Relaxed point defects in Ga2Hf5N3 (R-3m)

Each is one defect in a periodic cell, named by the atoms that it adds and removes. Nearby atoms may have rearranged, and its site needn't be the most stable one. Unless it was free, the lattice is the bulk crystal's, which may come from another functional.

C in place of one N atom (CGa18Hf45N26), relaxed in r2SCAN:
90
Lattice="-3.1903 3.6838 16.5611 -7.9757 -4.6047 16.5611 -1.5951 -0.9209 33.1222" pbc="T T T"
Hf -3.187 -1.84 7.015
Hf -1.591 0.923 7.015
N -1.592 -0.919 8.28
Ga -3.177 -1.834 11.765
Ga -1.592 0.915 11.765
Hf -4.781 -2.76 13.944
Hf -3.186 0.003 13.947
N -6.377 -3.682 15.277
N -4.783 -0.92 15.278
N -1.592 -0.919 15.28
N -3.187 1.844 15.279
Hf -7.973 -4.603 16.56
Hf -6.378 -1.841 16.561
Hf -3.188 -1.841 16.562
Hf -4.783 0.922 16.562
N -4.783 -2.762 17.844
N -3.187 0.002 17.846
Hf -6.38 -3.683 19.177
Hf -4.784 -0.919 19.177
Hf -1.594 -0.92 19.18
Hf -3.189 1.844 19.177
Ga -7.975 -4.604 21.364
Ga -6.371 -1.845 21.36
Ga -3.193 -1.843 21.359
Ga -4.782 0.924 21.364
Hf -6.375 -3.681 23.573
Hf -7.968 -0.921 23.573
Hf -4.782 -0.921 23.573
Hf -1.596 -0.922 23.573
Hf -3.186 1.844 23.576
N -7.969 -2.768 24.843
N -4.783 -2.761 24.843
N -6.37 0.002 24.842
N -3.195 0.001 24.843
Hf -7.976 -4.605 26.112
Hf -6.379 -1.841 26.109
Hf -3.188 -1.841 26.109
Hf -4.783 0.925 26.112
Ga -6.377 -3.682 28.322
Ga -7.971 -0.921 28.322
Ga -4.784 -0.922 28.322
Ga -1.597 -0.922 28.323
Ga -3.194 1.847 28.326
Hf -7.971 -4.602 30.508
Hf -9.567 -1.84 30.505
Hf -6.376 -1.84 30.508
Hf -3.187 -1.84 30.508
Hf -4.781 0.923 30.508
N -7.972 -2.761 31.84
N -4.783 -2.761 31.841
N -6.378 0.001 31.839
N -3.187 0.002 31.84
Hf -9.568 -3.682 33.124
Hf -6.378 -3.682 33.125
Hf -7.973 -0.92 33.123
Hf -4.783 -0.919 33.123
N -7.973 -4.603 34.408
N -9.568 -1.841 34.406
N -6.378 -1.841 34.407
N -3.187 -1.84 34.406
N -4.783 0.923 34.407
Hf -7.974 -2.762 35.742
Hf -4.783 -2.762 35.739
Hf -6.378 0 35.739
Hf -3.188 0 35.739
Ga -9.569 -3.679 37.924
Ga -6.377 -3.682 37.924
Ga -7.974 -0.912 37.921
Ga -4.781 -0.92 37.925
Hf -7.972 -2.756 40.134
Hf -6.379 0.003 40.134
C -7.973 -4.603 41.405
N -9.572 -1.833 41.404
N -6.374 -1.833 41.404
N -4.787 0.916 41.404
Hf -9.573 -3.681 42.673
Hf -6.373 -3.68 42.674
Hf -7.974 -0.92 42.67
Hf -4.781 -0.921 42.673
Ga -7.973 -2.759 44.883
Ga -6.381 0.001 44.883
Hf -9.567 -3.681 47.066
Hf -7.972 -0.918 47.069
N -9.568 -1.84 48.401
Hf -11.163 -2.761 49.685
N -9.568 -3.682 50.967
N -7.973 -0.92 50.968
Hf -9.569 -1.841 52.303
Ga -11.161 -2.764 54.485
Hf -11.165 -2.767 59.234
